Relaxed structures from a DFT study of an adlayer of iPr-dad on Co(0001)

They can include metastable forms and reference structures, such as a clean host or a free molecule. Learned potentials proposed many of the starting structures, and made any amorphous part.

A slab (C8Co100H16N2, net moment 163.9 μB), relaxed in rev-vdW-DF2 with the first 50 atoms held:
126
Lattice="12.3913 0 0 -6.1956 10.7311 0 0 0 27.5" pbc="T T F"
Co 0 1.431 6
Co 2.478 1.431 6
Co 4.956 1.431 6
Co 7.435 1.431 6
Co 9.913 1.431 6
Co -1.239 3.577 6
Co 1.239 3.577 6
Co 3.717 3.577 6
Co 6.196 3.577 6
Co 8.674 3.577 6
Co -2.478 5.723 6
Co 0 5.723 6
Co 2.478 5.723 6
Co 4.957 5.723 6
Co 7.435 5.723 6
Co -3.717 7.87 6
Co -1.239 7.87 6
Co 1.239 7.87 6
Co 3.717 7.87 6
Co 6.196 7.87 6
Co -4.957 10.016 6
Co -2.478 10.016 6
Co 0 10.016 6
Co 2.478 10.016 6
Co 4.957 10.016 6
Co 1.239 0.715 8.001
Co 3.717 0.715 8.001
Co 6.196 0.715 8.001
Co 8.674 0.715 8.001
Co 11.152 0.715 8.001
Co 0 2.862 8.001
Co 2.478 2.862 8.001
Co 4.957 2.862 8.001
Co 7.435 2.862 8.001
Co 9.913 2.862 8.001
Co -1.239 5.008 8.001
Co 1.239 5.008 8.001
Co 3.717 5.008 8.001
Co 6.196 5.008 8.001
Co 8.674 5.008 8.001
Co -2.478 7.154 8.001
Co 0 7.154 8.001
Co 2.478 7.154 8.001
Co 4.957 7.154 8.001
Co 7.435 7.154 8.001
Co -3.717 9.3 8.001
Co -1.239 9.3 8.001
Co 1.239 9.3 8.001
Co 3.717 9.3 8.001
Co 6.196 9.3 8.001
Co 0.004 1.435 10.048
Co 7.43 1.432 10.043
Co 9.91 1.429 10.037
Co -1.23 3.569 10.043
Co 3.728 3.585 10.006
Co 6.206 3.58 10.036
Co 8.677 3.58 10.04
Co -2.481 5.726 10.037
Co 2.469 5.715 10.05
Co 4.963 5.733 10.037
Co 7.437 5.726 10.042
Co -3.719 7.869 10.037
Co -1.241 7.871 10.035
Co 1.238 7.869 10.038
Co 3.716 7.867 10.043
Co 6.199 7.873 10.041
Co -4.96 10.03 10.045
Co -0.002 10.017 10.039
Co 2.475 10.015 10.043
Co 4.952 10.015 10.038
Co 2.468 1.437 10.075
Co 4.943 1.43 10.05
Co 1.238 3.569 10.073
Co 0.012 5.714 10.056
Co -2.482 10.034 10.058
Co 6.179 0.71 11.978
Co 8.664 0.709 11.988
Co 11.137 0.708 11.973
Co 9.9 2.847 11.971
Co 2.626 2.95 12.009
Co 5.011 2.878 11.958
Co 7.445 2.856 11.988
Co -1.283 5.029 11.956
Co 6.205 5.016 11.982
Co 8.662 5.006 11.984
Co 3.755 5.054 11.96
Co 2.463 7.146 11.979
Co 7.426 7.15 11.985
Co -2.477 7.158 11.98
Co 0 7.162 11.973
Co 4.955 7.17 11.989
Co -3.724 9.255 11.958
Co -1.234 9.3 11.973
Co 1.236 9.3 11.982
Co 3.706 9.297 11.987
Co 6.175 9.298 11.972
Co 1.203 0.691 12.056
Co 3.67 0.7 12.072
Co -0.04 2.844 12.052
Co 1.199 4.981 12.074
N 2.332 0.877 13.624
N 0.678 3.732 13.617
C 2.757 2.184 13.9
C 2.024 3.451 13.895
H -1.044 4.757 14.176
H -3.839 9.608 14.188
H 3.686 2.273 14.482
H 2.563 4.216 14.473
C -0.163 4.329 14.704
C -3.755 10.586 14.713
H -1.574 10.566 14.742
H 0.929 6.215 14.769
H -1.17 2.437 15.062
H -5.89 10.678 15.106
C -2.418 10.606 15.45
C 0.522 5.461 15.463
C -0.672 3.232 15.635
C -4.942 10.706 15.663
H 3.887 0.767 16.085
H 1.335 5.093 16.108
H -0.216 5.957 16.111
H -2.356 9.725 16.104
H 1.304 0.919 16.226
H 0.16 2.789 16.202
H -1.391 3.654 16.353
H -4.931 9.875 16.384

A slab (C8Co100H16N2, net moment 163.7 μB), relaxed in rev-vdW-DF2 with the first 50 atoms held:
126
Lattice="12.3913 0 0 -6.1956 10.7311 0 0 0 27.5" pbc="T T F"
Co 0 1.431 6
Co 2.478 1.431 6
Co 4.956 1.431 6
Co 7.435 1.431 6
Co 9.913 1.431 6
Co -1.239 3.577 6
Co 1.239 3.577 6
Co 3.717 3.577 6
Co 6.196 3.577 6
Co 8.674 3.577 6
Co -2.478 5.723 6
Co 0 5.723 6
Co 2.478 5.723 6
Co 4.957 5.723 6
Co 7.435 5.723 6
Co -3.717 7.87 6
Co -1.239 7.87 6
Co 1.239 7.87 6
Co 3.717 7.87 6
Co 6.196 7.87 6
Co -4.957 10.016 6
Co -2.478 10.016 6
Co 0 10.016 6
Co 2.478 10.016 6
Co 4.957 10.016 6
Co 1.239 0.715 8.001
Co 3.717 0.715 8.001
Co 6.196 0.715 8.001
Co 8.674 0.715 8.001
Co 11.152 0.715 8.001
Co 0 2.862 8.001
Co 2.478 2.862 8.001
Co 4.957 2.862 8.001
Co 7.435 2.862 8.001
Co 9.913 2.862 8.001
Co -1.239 5.008 8.001
Co 1.239 5.008 8.001
Co 3.717 5.008 8.001
Co 6.196 5.008 8.001
Co 8.674 5.008 8.001
Co -2.478 7.154 8.001
Co 0 7.154 8.001
Co 2.478 7.154 8.001
Co 4.957 7.154 8.001
Co 7.435 7.154 8.001
Co -3.717 9.3 8.001
Co -1.239 9.3 8.001
Co 1.239 9.3 8.001
Co 3.717 9.3 8.001
Co 6.196 9.3 8.001
Co -0.011 1.435 10.041
Co 2.477 1.43 10.049
Co 4.947 1.421 10.041
Co 7.432 1.436 10.049
Co 9.906 1.431 10.047
Co -1.245 3.58 10.044
Co 1.233 3.577 10.039
Co 3.717 3.574 10.037
Co 6.195 3.576 10.044
Co 8.672 3.58 10.049
Co -2.486 5.727 10.045
Co 0 5.73 10.038
Co 2.478 5.718 10.033
Co 4.959 5.723 10.045
Co 7.436 5.727 10.045
Co -1.236 7.845 10.007
Co 3.724 7.874 10.039
Co 6.199 7.872 10.044
Co -2.505 10.024 10.028
Co 0.031 10.018 10.02
Co 4.953 10.021 10.041
Co -3.716 7.886 10.061
Co 1.239 7.878 10.067
Co -4.954 10.013 10.058
Co 2.469 10.011 10.057
Co -1.23 9.323 11.859
Co 3.673 0.724 12.048
Co 6.208 0.72 11.977
Co 8.661 0.704 11.989
Co 11.13 0.715 11.989
Co 1.186 0.75 11.963
Co -0.011 2.88 11.986
Co 2.478 2.875 11.974
Co 4.95 2.855 11.973
Co 7.432 2.868 11.992
Co 9.905 2.865 11.99
Co -1.234 5.015 11.973
Co 1.242 5.008 11.973
Co 3.726 4.999 11.98
Co 6.199 5.008 11.989
Co 8.672 5.017 11.989
Co 2.528 7.128 11.962
Co -2.475 7.155 11.989
Co 0.037 7.16 12.042
Co 4.972 7.152 11.985
Co 7.444 7.167 11.988
Co 3.717 9.3 11.987
Co 6.184 9.297 11.983
Co -3.749 9.322 12.108
Co 1.248 9.271 12.132
N 0.339 8.273 13.637
N -2.871 10.302 13.62
C -1.045 8.579 13.72
C -1.493 9.982 13.728
H -1.719 7.846 14.205
H -0.825 10.7 14.238
H 1.638 0.45 14.443
H 2.015 7.39 14.477
C 2.609 0.081 14.826
H 3.541 2.049 14.789
H 0.113 5.783 14.783
C 1.038 7.753 14.848
H -4.401 8.847 15.275
H 1.839 9.718 15.325
C 3.331 1.241 15.508
C 0.307 6.588 15.51
C 1.285 8.907 15.82
C -3.851 9.651 15.785
H 4.28 0.92 15.965
H -0.651 6.902 15.952
H -2.903 9.24 16.169
H 0.33 9.31 16.196
H 2.698 1.647 16.31
H 0.927 6.179 16.321
H -4.444 9.995 16.645
H 1.868 8.558 16.684

A slab (C8Co100H16N2, net moment 164 μB), relaxed in rev-vdW-DF2 with the first 50 atoms held:
126
Lattice="12.3913 0 0 -6.1956 10.7311 0 0 0 27.5" pbc="T T F"
Co 0 1.431 6
Co 2.478 1.431 6
Co 4.956 1.431 6
Co 7.435 1.431 6
Co 9.913 1.431 6
Co -1.239 3.577 6
Co 1.239 3.577 6
Co 3.717 3.577 6
Co 6.196 3.577 6
Co 8.674 3.577 6
Co -2.478 5.723 6
Co 0 5.723 6
Co 2.478 5.723 6
Co 4.957 5.723 6
Co 7.435 5.723 6
Co -3.717 7.87 6
Co -1.239 7.87 6
Co 1.239 7.87 6
Co 3.717 7.87 6
Co 6.196 7.87 6
Co -4.957 10.016 6
Co -2.478 10.016 6
Co 0 10.016 6
Co 2.478 10.016 6
Co 4.957 10.016 6
Co 1.239 0.715 8.001
Co 3.717 0.715 8.001
Co 6.196 0.715 8.001
Co 8.674 0.715 8.001
Co 11.152 0.715 8.001
Co 0 2.862 8.001
Co 2.478 2.862 8.001
Co 4.957 2.862 8.001
Co 7.435 2.862 8.001
Co 9.913 2.862 8.001
Co -1.239 5.008 8.001
Co 1.239 5.008 8.001
Co 3.717 5.008 8.001
Co 6.196 5.008 8.001
Co 8.674 5.008 8.001
Co -2.478 7.154 8.001
Co 0 7.154 8.001
Co 2.478 7.154 8.001
Co 4.957 7.154 8.001
Co 7.435 7.154 8.001
Co -3.717 9.3 8.001
Co -1.239 9.3 8.001
Co 1.239 9.3 8.001
Co 3.717 9.3 8.001
Co 6.196 9.3 8.001
Co -0.002 1.408 9.995
Co 4.956 1.433 10.039
Co 7.435 1.434 10.041
Co 6.195 3.577 10.037
Co 2.463 5.721 10.044
Co 4.956 5.725 10.035
Co 7.432 5.723 10.033
Co -3.716 7.864 10.036
Co -1.239 7.872 10.039
Co 1.236 7.872 10.038
Co 3.714 7.866 10.041
Co 6.193 7.868 10.04
Co -4.952 10.004 10.036
Co -2.481 10.019 10.042
Co 0 10.019 10.043
Co 2.479 10.019 10.043
Co 4.949 10.007 10.038
Co 2.474 1.444 10.05
Co 9.915 1.448 10.056
Co -1.239 3.587 10.074
Co 1.236 3.587 10.06
Co 3.703 3.573 10.057
Co 8.688 3.574 10.062
Co -2.464 5.715 10.051
Co -0.007 5.713 10.057
Co 1.255 0.657 11.958
Co 3.717 0.729 11.977
Co 6.194 0.719 11.982
Co 8.671 0.728 11.981
Co 11.135 0.664 11.963
Co 0.01 2.693 11.95
Co 4.959 2.858 11.977
Co 7.429 2.858 11.98
Co 3.751 5.038 11.958
Co 6.189 5.006 11.975
Co 8.632 5.035 11.96
Co -2.467 7.169 11.968
Co 0.001 7.166 11.975
Co 2.47 7.171 11.973
Co 4.954 7.165 11.984
Co 7.425 7.169 11.97
Co -3.706 9.292 11.984
Co -1.237 9.312 11.986
Co 1.236 9.31 11.987
Co 3.703 9.294 11.989
Co 6.192 9.29 11.981
Co 2.48 2.912 12.079
Co 9.908 2.913 12.098
Co -1.245 5.034 12.094
Co 1.237 5.045 12.055
N 1.64 3.966 13.618
N -1.609 3.929 13.687
C -0.706 2.855 13.802
C 0.772 2.886 13.823
H 8.538 5.584 14.206
H 3.25 5.077 14.308
H -1.069 1.984 14.372
H 1.177 2.037 14.395
H -2.314 6.395 14.637
H 8.242 3.112 14.679
H 3.737 2.657 14.816
C 2.474 4.431 14.767
C -3.008 5.59 14.926
C -2.319 4.241 14.971
H 1.153 6.119 15.127
H 9.545 2.147 15.417
C 9.087 3.146 15.387
C 3.176 3.3 15.513
H -1.512 4.295 15.727
C 1.617 5.296 15.69
H 8.953 5.829 15.912
H 2.468 2.676 16.081
H 3.888 3.729 16.233
H 0.819 4.692 16.152
H 8.69 3.363 16.391
H 2.235 5.721 16.495

A slab (C8Co100H16N2, net moment 164 μB), relaxed in rev-vdW-DF2 with the first 50 atoms held:
126
Lattice="12.3913 0 0 -6.1956 10.7311 0 0 0 27.5" pbc="T T F"
Co 0 1.431 6
Co 2.478 1.431 6
Co 4.956 1.431 6
Co 7.435 1.431 6
Co 9.913 1.431 6
Co -1.239 3.577 6
Co 1.239 3.577 6
Co 3.717 3.577 6
Co 6.196 3.577 6
Co 8.674 3.577 6
Co -2.478 5.723 6
Co 0 5.723 6
Co 2.478 5.723 6
Co 4.957 5.723 6
Co 7.435 5.723 6
Co -3.717 7.87 6
Co -1.239 7.87 6
Co 1.239 7.87 6
Co 3.717 7.87 6
Co 6.196 7.87 6
Co -4.957 10.016 6
Co -2.478 10.016 6
Co 0 10.016 6
Co 2.478 10.016 6
Co 4.957 10.016 6
Co 1.239 0.715 8.001
Co 3.717 0.715 8.001
Co 6.196 0.715 8.001
Co 8.674 0.715 8.001
Co 11.152 0.715 8.001
Co 0 2.862 8.001
Co 2.478 2.862 8.001
Co 4.957 2.862 8.001
Co 7.435 2.862 8.001
Co 9.913 2.862 8.001
Co -1.239 5.008 8.001
Co 1.239 5.008 8.001
Co 3.717 5.008 8.001
Co 6.196 5.008 8.001
Co 8.674 5.008 8.001
Co -2.478 7.154 8.001
Co 0 7.154 8.001
Co 2.478 7.154 8.001
Co 4.957 7.154 8.001
Co 7.435 7.154 8.001
Co -3.717 9.3 8.001
Co -1.239 9.3 8.001
Co 1.239 9.3 8.001
Co 3.717 9.3 8.001
Co 6.196 9.3 8.001
Co 4.951 1.433 10.039
Co 7.429 1.433 10.034
Co 9.924 1.425 10.045
Co -1.239 3.577 10.037
Co 1.242 3.577 10.035
Co 3.716 3.576 10.041
Co 6.193 3.576 10.044
Co 8.672 3.574 10.038
Co -2.479 5.722 10.044
Co 0.001 5.723 10.042
Co 2.481 5.726 10.041
Co 4.955 5.722 10.04
Co 7.435 5.716 10.036
Co -3.719 7.872 10.043
Co -1.237 7.868 10.041
Co 1.241 7.868 10.037
Co 3.724 7.878 10.042
Co 6.198 7.873 10.029
Co -2.478 10.015 10.038
Co 0.001 10.016 10.034
Co 2.492 10.01 10.048
Co -0.002 1.417 10.055
Co 2.461 1.424 10.053
Co -4.965 10.038 10.075
Co 4.97 10.018 10.082
Co 3.73 0.719 11.965
Co 6.184 0.714 11.974
Co 8.624 0.742 11.952
Co -0.009 2.873 11.963
Co 2.478 2.881 11.975
Co 4.955 2.867 11.982
Co 7.426 2.871 11.982
Co 9.91 2.885 11.971
Co -1.235 5.013 11.986
Co 1.238 5.017 11.979
Co 3.712 5.013 11.984
Co 6.193 5.001 11.983
Co 8.679 5 11.987
Co -2.469 7.149 11.982
Co 4.955 7.124 11.965
Co 7.453 7.104 11.966
Co 0.005 7.152 11.985
Co 2.481 7.166 11.975
Co -3.701 9.282 11.976
Co -1.229 9.292 11.973
Co 1.23 9.293 11.969
Co 1.254 0.749 12.125
Co 11.113 0.756 12.063
Co 6.251 9.185 12.057
Co 3.705 9.328 12.05
N 4.377 10.363 13.585
N 1.149 0.253 13.905
C 5.377 9.408 13.866
C -5.589 9.714 13.982
H 8.866 0.644 14.211
H 3.94 0.496 14.371
H 2.581 2.634 14.352
H 5.072 8.52 14.44
H -5.04 8.97 14.584
C 9.685 0.072 14.702
H 2.353 8.948 14.774
H 10.846 1.875 15.04
C 1.901 0.707 15.097
H 0.947 2.668 15.073
H -2.909 9.733 15.095
C 3.301 0.098 15.184
C 1.95 2.226 15.166
C 2.857 9.643 15.465
C 10.442 1.031 15.618
H 1.315 0.345 15.965
H 3.777 0.363 16.141
H 11.277 0.513 16.117
H 2.398 2.549 16.118
H 3.602 9.081 16.05
H 2.108 10.033 16.169
H 9.769 1.423 16.394

A slab (C8Co100H16N2, net moment 163.6 μB), relaxed in rev-vdW-DF2 with the first 50 atoms held:
126
Lattice="12.3913 0 0 -6.1956 10.7311 0 0 0 27.5" pbc="T T F"
Co 0 1.431 6
Co 2.478 1.431 6
Co 4.956 1.431 6
Co 7.435 1.431 6
Co 9.913 1.431 6
Co -1.239 3.577 6
Co 1.239 3.577 6
Co 3.717 3.577 6
Co 6.196 3.577 6
Co 8.674 3.577 6
Co -2.478 5.723 6
Co 0 5.723 6
Co 2.478 5.723 6
Co 4.957 5.723 6
Co 7.435 5.723 6
Co -3.717 7.87 6
Co -1.239 7.87 6
Co 1.239 7.87 6
Co 3.717 7.87 6
Co 6.196 7.87 6
Co -4.957 10.016 6
Co -2.478 10.016 6
Co 0 10.016 6
Co 2.478 10.016 6
Co 4.957 10.016 6
Co 1.239 0.715 8.001
Co 3.717 0.715 8.001
Co 6.196 0.715 8.001
Co 8.674 0.715 8.001
Co 11.152 0.715 8.001
Co 0 2.862 8.001
Co 2.478 2.862 8.001
Co 4.957 2.862 8.001
Co 7.435 2.862 8.001
Co 9.913 2.862 8.001
Co -1.239 5.008 8.001
Co 1.239 5.008 8.001
Co 3.717 5.008 8.001
Co 6.196 5.008 8.001
Co 8.674 5.008 8.001
Co -2.478 7.154 8.001
Co 0 7.154 8.001
Co 2.478 7.154 8.001
Co 4.957 7.154 8.001
Co 7.435 7.154 8.001
Co -3.717 9.3 8.001
Co -1.239 9.3 8.001
Co 1.239 9.3 8.001
Co 3.717 9.3 8.001
Co 6.196 9.3 8.001
Co -0.002 1.433 10.034
Co 2.475 1.424 10.035
Co 4.955 1.427 10.037
Co 7.438 1.428 10.034
Co 3.718 3.582 10.029
Co 6.193 3.582 10.029
Co -2.503 5.715 10.028
Co 0.011 5.723 10.017
Co 2.467 5.719 10.05
Co 4.953 5.729 10.04
Co -3.724 7.871 10.043
Co -1.243 7.866 10.029
Co 1.246 7.875 10.037
Co 3.716 7.868 10.046
Co 6.194 7.867 10.046
Co -4.961 10.013 10.043
Co -2.48 10.012 10.043
Co 0.001 10.012 10.041
Co 2.483 10.017 10.039
Co 4.955 10.015 10.042
Co 9.915 1.449 10.054
Co -1.239 3.563 10.085
Co 1.232 3.584 10.063
Co 8.683 3.59 10.076
Co 7.443 5.716 10.06
Co -1.217 5.087 11.939
Co 1.249 0.699 11.977
Co 3.725 0.705 11.984
Co 6.187 0.701 11.975
Co 8.672 0.695 11.97
Co 11.164 0.716 11.969
Co 2.527 2.839 11.959
Co 7.387 2.839 11.953
Co 4.951 2.856 11.965
Co 3.711 5.008 11.974
Co 6.173 5.017 11.968
Co 2.473 7.142 11.982
Co -2.484 7.174 11.966
Co 0.009 7.188 11.957
Co 4.95 7.157 11.991
Co 7.433 7.152 11.987
Co -3.718 9.299 11.99
Co -1.24 9.3 11.985
Co 1.243 9.302 11.985
Co 3.718 9.301 11.987
Co 6.192 9.299 11.989
Co 0.073 2.829 12.059
Co 9.89 2.841 12.118
Co 1.206 4.999 12.079
Co 8.688 5.026 12.111
N 0.436 4.013 13.604
N 9.132 3.865 13.692
C -0.875 4.567 13.812
H 7.18 3.12 13.981
C -1.947 3.557 13.959
H 2.273 3.392 14.338
H -0.946 5.438 14.489
H 10.646 2.706 14.623
C 8.081 3.335 14.612
H 8.811 1.276 14.669
C 1.332 3.784 14.775
H 2.101 5.819 14.831
H 7.355 5.349 14.993
H 0.523 1.798 15.151
C 8.435 2.053 15.355
C 1.659 5.08 15.517
C 7.686 4.467 15.56
C 0.764 2.716 15.709
H 7.525 1.661 15.833
H 0.76 5.521 15.975
H 9.181 2.225 16.146
H -0.142 3.075 16.223
H 6.869 4.141 16.221
H 8.547 4.756 16.184
H 2.379 4.877 16.323
H 1.508 2.467 16.481

A slab (C16Co100H32N4, net moment 162.3 μB), relaxed in rev-vdW-DF2 with the first 50 atoms held:
152
Lattice="12.3913 0 0 -6.1956 10.7311 0 0 0 27.5" pbc="T T F"
Co 0 1.431 6
Co 2.478 1.431 6
Co 4.956 1.431 6
Co 7.435 1.431 6
Co 9.913 1.431 6
Co -1.239 3.577 6
Co 1.239 3.577 6
Co 3.717 3.577 6
Co 6.196 3.577 6
Co 8.674 3.577 6
Co -2.478 5.723 6
Co 0 5.723 6
Co 2.478 5.723 6
Co 4.957 5.723 6
Co 7.435 5.723 6
Co -3.717 7.87 6
Co -1.239 7.87 6
Co 1.239 7.87 6
Co 3.717 7.87 6
Co 6.196 7.87 6
Co -4.957 10.016 6
Co -2.478 10.016 6
Co 0 10.016 6
Co 2.478 10.016 6
Co 4.957 10.016 6
Co 1.239 0.715 8.001
Co 3.717 0.715 8.001
Co 6.196 0.715 8.001
Co 8.674 0.715 8.001
Co 11.152 0.715 8.001
Co 0 2.862 8.001
Co 2.478 2.862 8.001
Co 4.957 2.862 8.001
Co 7.435 2.862 8.001
Co 9.913 2.862 8.001
Co -1.239 5.008 8.001
Co 1.239 5.008 8.001
Co 3.717 5.008 8.001
Co 6.196 5.008 8.001
Co 8.674 5.008 8.001
Co -2.478 7.154 8.001
Co 0 7.154 8.001
Co 2.478 7.154 8.001
Co 4.957 7.154 8.001
Co 7.435 7.154 8.001
Co -3.717 9.3 8.001
Co -1.239 9.3 8.001
Co 1.239 9.3 8.001
Co 3.717 9.3 8.001
Co 6.196 9.3 8.001
Co 0.01 1.421 10.039
Co 4.961 1.438 10.002
Co 7.44 1.429 10.024
Co 9.918 1.427 10.027
Co -1.239 3.578 10.029
Co 3.702 3.577 10.049
Co 6.203 3.587 10.017
Co 8.677 3.572 10.024
Co -2.475 5.726 10.027
Co 0.003 5.727 10.03
Co 4.964 5.696 10.007
Co -1.249 7.892 10.048
Co 1.237 7.866 10.044
Co 3.69 7.877 10.022
Co 6.229 7.867 10.013
Co -0.026 10.019 10.043
Co 2.474 10.014 10.043
Co 4.945 10.002 10.03
Co 2.476 1.428 10.077
Co 1.253 3.574 10.051
Co 2.483 5.741 10.055
Co 7.438 5.734 10.068
Co -3.739 7.878 10.07
Co -4.951 10.027 10.055
Co -2.495 10.021 10.079
Co 4.999 2.904 11.931
Co 4.962 7.185 11.856
Co 1.171 9.331 11.946
Co 6.208 9.293 11.947
Co 6.242 0.748 11.954
Co 8.687 0.719 11.972
Co 11.14 0.689 11.955
Co 3.858 0.814 12.013
Co 9.919 2.838 11.965
Co -0.039 2.884 11.95
Co 7.452 2.857 11.953
Co -1.217 5.011 11.969
Co 1.252 5.031 11.969
Co 3.717 5.018 11.989
Co 6.243 4.988 12.033
Co 8.725 4.969 11.958
Co -2.491 7.109 11.951
Co -0.015 7.15 11.965
Co 3.668 9.307 12.048
Co 1.2 0.713 12.06
Co 2.437 2.857 12.074
Co 2.426 7.187 12.092
Co -3.764 9.272 12.068
Co -1.302 9.28 12.078
Co 7.413 7.083 12.162
N 1.912 1.616 13.622
N 3.295 8.163 13.617
N -2.627 9.494 13.639
N 6.383 5.967 13.714
C 5.013 6.349 13.661
C 4.648 7.764 13.75
C 3.994 0.073 13.903
C 3.261 1.337 13.895
H 4.248 5.636 14.051
H 0.185 2.622 14.189
H -2.649 7.519 14.231
H 5.339 8.424 14.301
H 8.405 4.069 14.363
H 1.645 9.096 14.441
H 4.933 0.168 14.472
H 3.805 2.109 14.462
H 8.928 5.758 14.577
C 1.08 2.216 14.71
H 2.121 4.125 14.72
H -0.376 8.363 14.738
C -2.538 8.496 14.744
H 5.99 3.419 14.756
C 2.599 8.688 14.824
H 3.591 10.623 14.795
C 8.28 4.972 14.989
C 6.825 5.402 15.021
H 0.133 0.308 15.113
H -4.661 8.655 15.159
H 1.712 6.753 15.266
C 1.755 3.374 15.44
C 5.951 4.235 15.499
C -1.195 8.479 15.466
C 3.354 9.822 15.514
C 0.602 1.132 15.671
H 4.901 4.522 15.653
H 6.719 6.235 15.748
C -3.707 8.665 15.709
C 2.3 7.531 15.778
H 8.632 4.726 16.003
H 4.29 9.472 15.977
H 2.596 3.036 16.067
H 1.024 3.863 16.101
H 3.237 7.078 16.142
H -1.025 9.391 16.059
H -1.163 7.621 16.155
H 1.445 0.729 16.253
H -3.624 9.618 16.252
H 2.728 10.248 16.314
H -0.134 1.548 16.376
H -3.71 7.85 16.449
H 6.336 3.855 16.457
H 1.733 7.887 16.651

A slab (C16Co100H32N4, net moment 162.5 μB), relaxed in rev-vdW-DF2 with the first 50 atoms held:
152
Lattice="12.3913 0 0 -6.1956 10.7311 0 0 0 27.5" pbc="T T F"
Co 0 1.431 6
Co 2.478 1.431 6
Co 4.956 1.431 6
Co 7.435 1.431 6
Co 9.913 1.431 6
Co -1.239 3.577 6
Co 1.239 3.577 6
Co 3.717 3.577 6
Co 6.196 3.577 6
Co 8.674 3.577 6
Co -2.478 5.723 6
Co 0 5.723 6
Co 2.478 5.723 6
Co 4.957 5.723 6
Co 7.435 5.723 6
Co -3.717 7.87 6
Co -1.239 7.87 6
Co 1.239 7.87 6
Co 3.717 7.87 6
Co 6.196 7.87 6
Co -4.957 10.016 6
Co -2.478 10.016 6
Co 0 10.016 6
Co 2.478 10.016 6
Co 4.957 10.016 6
Co 1.239 0.715 8.001
Co 3.717 0.715 8.001
Co 6.196 0.715 8.001
Co 8.674 0.715 8.001
Co 11.152 0.715 8.001
Co 0 2.862 8.001
Co 2.478 2.862 8.001
Co 4.957 2.862 8.001
Co 7.435 2.862 8.001
Co 9.913 2.862 8.001
Co -1.239 5.008 8.001
Co 1.239 5.008 8.001
Co 3.717 5.008 8.001
Co 6.196 5.008 8.001
Co 8.674 5.008 8.001
Co -2.478 7.154 8.001
Co 0 7.154 8.001
Co 2.478 7.154 8.001
Co 4.957 7.154 8.001
Co 7.435 7.154 8.001
Co -3.717 9.3 8.001
Co -1.239 9.3 8.001
Co 1.239 9.3 8.001
Co 3.717 9.3 8.001
Co 6.196 9.3 8.001
Co 4.929 1.432 10.044
Co 7.43 1.429 10.042
Co 9.901 1.417 10.032
Co -1.226 3.567 10.045
Co 3.728 3.59 9.992
Co 6.202 3.576 10.024
Co 8.679 3.572 10.022
Co -2.477 5.725 10.025
Co 4.961 5.737 10.022
Co 7.435 5.72 10.022
Co 3.724 7.842 10.01
Co -3.715 7.873 10.024
Co -1.235 7.873 10.03
Co -2.488 10.036 10.046
Co -0.003 10.011 10.043
Co 2.45 10.024 10.021
Co 4.99 10.015 10.013
Co 0.005 1.449 10.062
Co 2.462 1.428 10.066
Co 1.229 3.577 10.079
Co 0.013 5.719 10.055
Co 2.458 5.721 10.056
Co 1.243 7.885 10.054
Co 6.197 7.882 10.07
Co -4.98 10.025 10.067
Co 6.13 0.744 11.944
Co 11.168 0.712 11.949
Co 9.905 2.833 11.95
Co 3.759 5.047 11.938
Co -3.733 9.259 11.948
Co 3.722 9.336 11.856
Co 8.62 0.721 12.049
Co 2.622 2.949 11.957
Co 5.006 2.894 11.955
Co 7.449 2.865 11.969
Co -1.277 5.031 11.952
Co 6.211 5.005 11.956
Co 8.675 4.987 11.95
Co 5.006 7.136 12.046
Co 7.487 7.119 11.957
Co -2.457 7.159 11.962
Co 0.014 7.174 11.975
Co 2.481 7.166 11.988
Co -1.255 9.295 11.967
Co 1.195 0.698 12.066
Co 3.657 0.68 12.087
Co -0.027 2.868 12.101
Co 1.19 5.005 12.1
Co 1.188 9.327 12.086
Co 6.173 9.238 12.158
N 2.333 0.921 13.635
N 2.038 10.302 13.614
N 0.736 3.742 13.695
N 5.171 8.16 13.706
C 3.792 8.521 13.665
C 3.399 9.931 13.749
C 2.837 2.216 13.828
C 2.121 3.505 13.804
H 3.044 7.796 14.06
H -1.851 4.781 14.256
H 4.079 10.606 14.296
H 6.539 0.433 14.427
H 3.782 2.295 14.39
H 2.694 4.265 14.363
H 7.741 7.763 14.358
H -4.179 9.757 14.379
H 7.065 6.116 14.455
H -1.705 3.051 14.677
H 0.112 6.34 14.653
C 2.303 0.004 14.807
C 7.512 0.075 14.815
H 8.379 2.066 14.77
H -1.781 10.249 14.77
C 7.07 7.108 14.941
C -1.393 4.066 14.969
C 0.119 4.196 14.983
H 4.617 5.776 14.973
C 5.663 7.673 15.026
H 0.246 0.546 15.241
H 0.524 8.835 15.27
C 0.533 5.618 15.374
H 1.626 5.747 15.388
C 8.212 1.251 15.492
C -2.542 10.57 15.499
H 0.512 3.495 15.745
C 4.733 6.632 15.661
H 5.681 8.569 15.682
C 1.204 0.447 15.774
C 1.065 9.647 15.779
H 9.181 0.958 15.928
H 3.739 7.036 15.898
H 7.502 6.991 15.948
H 3.991 0.77 15.983
H -1.802 4.294 15.966
H 1.454 1.421 16.226
H 2.019 9.246 16.162
H 7.583 1.635 16.31
H -2.619 9.798 16.28
H 0.151 5.859 16.378
H 5.175 6.266 16.599
H 0.468 9.984 16.64
H -5.107 10.445 16.588
